Relaxed structures: monolayer PdS2 on Pb(111)

The learned potential PET-MAD placed the sheet on the contact. DFT then relaxed the sheet and the contact's outer planes.

The sheet on a slab of the contact (Pb68Pd12S24), relaxed in r2SCAN+rVV10:
104
Lattice="5.407 11.0522 0 -10.814 11.0522 0 0 0 27.031" pbc="T T F"
Pb 0 0 7.071
Pb -1.272 3.251 7.071
Pb 0.954 5.851 7.071
Pb -2.545 6.501 7.071
Pb -6.043 7.151 7.071
Pb 3.181 8.452 7.071
Pb -0.318 9.102 7.071
Pb -3.817 9.752 7.071
Pb -7.315 10.402 7.071
Pb 1.908 11.702 7.071
Pb -1.59 12.352 7.071
Pb -5.089 13.002 7.071
Pb -8.588 13.653 7.071
Pb 0.636 14.953 7.071
Pb -2.862 15.603 7.071
Pb -6.361 16.253 7.071
Pb -4.135 18.854 7.071
Pb 0.636 3.901 9.818
Pb -2.862 4.551 9.818
Pb 2.862 6.501 9.818
Pb -0.636 7.151 9.818
Pb -4.135 7.801 9.818
Pb -7.633 8.452 9.818
Pb 1.59 9.752 9.818
Pb -1.908 10.402 9.818
Pb -5.407 11.052 9.818
Pb -8.906 11.702 9.818
Pb 3.817 12.352 9.818
Pb 0.318 13.002 9.818
Pb -3.181 13.653 9.818
Pb -6.679 14.303 9.818
Pb -0.954 16.253 9.818
Pb -4.453 16.903 9.818
Pb -5.725 20.154 9.818
Pb 0.318 1.95 12.789
Pb -0.954 5.201 12.789
Pb -4.453 5.851 12.789
Pb 1.272 7.801 12.789
Pb -2.226 8.452 12.789
Pb -5.725 9.102 12.789
Pb -9.224 9.752 12.789
Pb 3.499 10.402 12.789
Pb 0 11.052 12.789
Pb -3.499 11.702 12.789
Pb -6.997 12.352 12.789
Pb 2.226 13.653 12.789
Pb -1.272 14.303 12.789
Pb -4.771 14.953 12.789
Pb -8.27 15.603 12.789
Pb -2.545 17.553 12.789
Pb -6.043 18.204 12.789
Pb -0.303 9.052 15.548
Pb -5.068 12.962 15.527
Pb 0.691 14.897 15.542
Pb -5.434 21.999 15.529
Pb -1.258 3.215 15.578
Pb 0.977 5.77 15.564
Pb -2.515 6.447 15.595
Pb -6.057 7.079 15.557
Pb 3.115 8.4 15.607
Pb -3.797 9.673 15.589
Pb -7.252 10.374 15.625
Pb 1.936 11.682 15.593
Pb -1.571 12.262 15.601
Pb -8.621 13.574 15.618
Pb -2.796 15.493 15.598
Pb -6.427 16.242 15.585
Pb -4.05 18.807 15.585
S -4.344 16.392 18.523
S -4.338 5.346 18.606
S -5.934 8.111 18.563
S -9.771 10.894 18.57
S -4.321 10.876 18.595
S -5.951 13.64 18.569
S -0.555 13.623 18.616
S -5.988 19.18 18.556
S -0.565 2.605 18.656
S 1.034 5.368 18.7
S -0.557 8.112 18.709
S 1.039 10.869 18.676
Pd -6.511 10.277 19.142
Pd -3.801 18.571 19.112
Pd 4.299 10.286 19.227
Pd -3.794 13.046 19.219
Pd -9.199 13.05 19.199
Pd -6.508 15.809 19.17
Pd -1.109 15.8 19.189
Pd -1.12 4.754 19.312
Pd -3.795 7.512 19.253
Pd 1.613 7.522 19.302
Pd -1.118 10.277 19.309
Pd 1.604 13.036 19.267
S -8.645 9.649 19.835
S -1.673 17.95 19.832
S -3.273 4.132 19.946
S -7.06 12.411 19.856
S 3.746 12.419 19.948
S -8.619 15.174 19.924
S -3.254 15.202 19.877
S -7.035 17.95 19.898
S -1.679 6.891 20.003
S -3.271 9.663 19.953
S 2.177 9.664 19.959
S -1.668 12.434 19.95

The sheet on a slab of the contact (Pb85Pd12S24), relaxed in r2SCAN+rVV10:
121
Lattice="5.407 11.0522 0 -10.814 11.0522 0 0 0 29.9058" pbc="T T F"
Pb 0.318 1.95 7.253
Pb -0.954 5.201 7.253
Pb -4.453 5.851 7.253
Pb 1.272 7.801 7.253
Pb -2.226 8.452 7.253
Pb -5.725 9.102 7.253
Pb -9.224 9.752 7.253
Pb 3.499 10.402 7.253
Pb 0 11.052 7.253
Pb -3.499 11.702 7.253
Pb -6.997 12.352 7.253
Pb 2.226 13.653 7.253
Pb -1.272 14.303 7.253
Pb -4.771 14.953 7.253
Pb -8.27 15.603 7.253
Pb -2.545 17.553 7.253
Pb -6.043 18.204 7.253
Pb 0 0 9.938
Pb -1.272 3.251 9.938
Pb 0.954 5.851 9.938
Pb -2.545 6.501 9.938
Pb -6.043 7.151 9.938
Pb 3.181 8.452 9.938
Pb -0.318 9.102 9.938
Pb -3.817 9.752 9.938
Pb -7.315 10.402 9.938
Pb 1.908 11.702 9.938
Pb -1.59 12.352 9.938
Pb -5.089 13.002 9.938
Pb -8.588 13.653 9.938
Pb 0.636 14.953 9.938
Pb -2.862 15.603 9.938
Pb -6.361 16.253 9.938
Pb -4.135 18.854 9.938
Pb 0.636 3.901 12.824
Pb -2.862 4.551 12.824
Pb 2.862 6.501 12.824
Pb -0.636 7.151 12.824
Pb -4.135 7.801 12.824
Pb -7.633 8.452 12.824
Pb 1.59 9.752 12.824
Pb -1.908 10.402 12.824
Pb -5.407 11.052 12.824
Pb -8.906 11.702 12.824
Pb 3.817 12.352 12.824
Pb 0.318 13.002 12.824
Pb -3.181 13.653 12.824
Pb -6.679 14.303 12.824
Pb -0.954 16.253 12.824
Pb -4.453 16.903 12.824
Pb -5.725 20.154 12.824
Pb 0.318 1.95 15.66
Pb -0.954 5.201 15.66
Pb -4.453 5.851 15.66
Pb 1.272 7.801 15.66
Pb -2.226 8.452 15.66
Pb -5.725 9.102 15.66
Pb -9.224 9.752 15.66
Pb 3.499 10.402 15.66
Pb 0 11.052 15.66
Pb -3.499 11.702 15.66
Pb -6.997 12.352 15.66
Pb 2.226 13.653 15.66
Pb -1.272 14.303 15.66
Pb -4.771 14.953 15.66
Pb -8.27 15.603 15.66
Pb -2.545 17.553 15.66
Pb -6.043 18.204 15.66
Pb -5.049 12.942 18.34
Pb -5.387 21.962 18.335
Pb -1.231 3.166 18.385
Pb 1.006 5.729 18.374
Pb -2.477 6.428 18.426
Pb -6.027 7.077 18.373
Pb 3.178 8.349 18.435
Pb -0.266 9.023 18.355
Pb -3.762 9.675 18.403
Pb 1.958 11.636 18.401
Pb -1.529 12.275 18.432
Pb 0.722 14.891 18.35
Pb -2.792 15.497 18.442
Pb -6.376 16.195 18.403
Pb -4.019 18.782 18.407
Pb -7.23 10.346 18.477
Pb -8.575 13.537 18.458
S -4.318 16.377 21.22
S -4.322 5.332 21.316
S -5.909 8.095 21.272
S -9.773 10.893 21.286
S -4.29 10.865 21.308
S -5.925 13.632 21.282
S -0.553 13.604 21.34
S -5.991 19.179 21.264
S -0.57 2.606 21.383
S 1.028 5.373 21.437
S 1.041 10.858 21.404
S -0.558 8.105 21.46
Pd -6.498 10.271 21.816
Pd -3.789 18.564 21.784
Pd 4.303 10.284 21.948
Pd -3.774 13.039 21.944
Pd -9.19 13.051 21.883
Pd -6.492 15.809 21.851
Pd -1.101 15.79 21.896
Pd -3.781 7.5 21.977
Pd 1.618 7.521 22.032
Pd 1.608 13.025 21.989
Pd -1.12 4.753 22.053
Pd -1.112 10.273 22.053
S -8.634 9.641 22.508
S -7.044 12.406 22.54
S -1.659 17.947 22.529
S -8.603 15.171 22.605
S -3.249 15.202 22.592
S -7.016 17.948 22.599
S -3.281 4.126 22.668
S -3.273 9.658 22.681
S 2.179 9.664 22.685
S -1.646 12.436 22.698
S 3.757 12.418 22.671
S -1.669 6.889 22.754
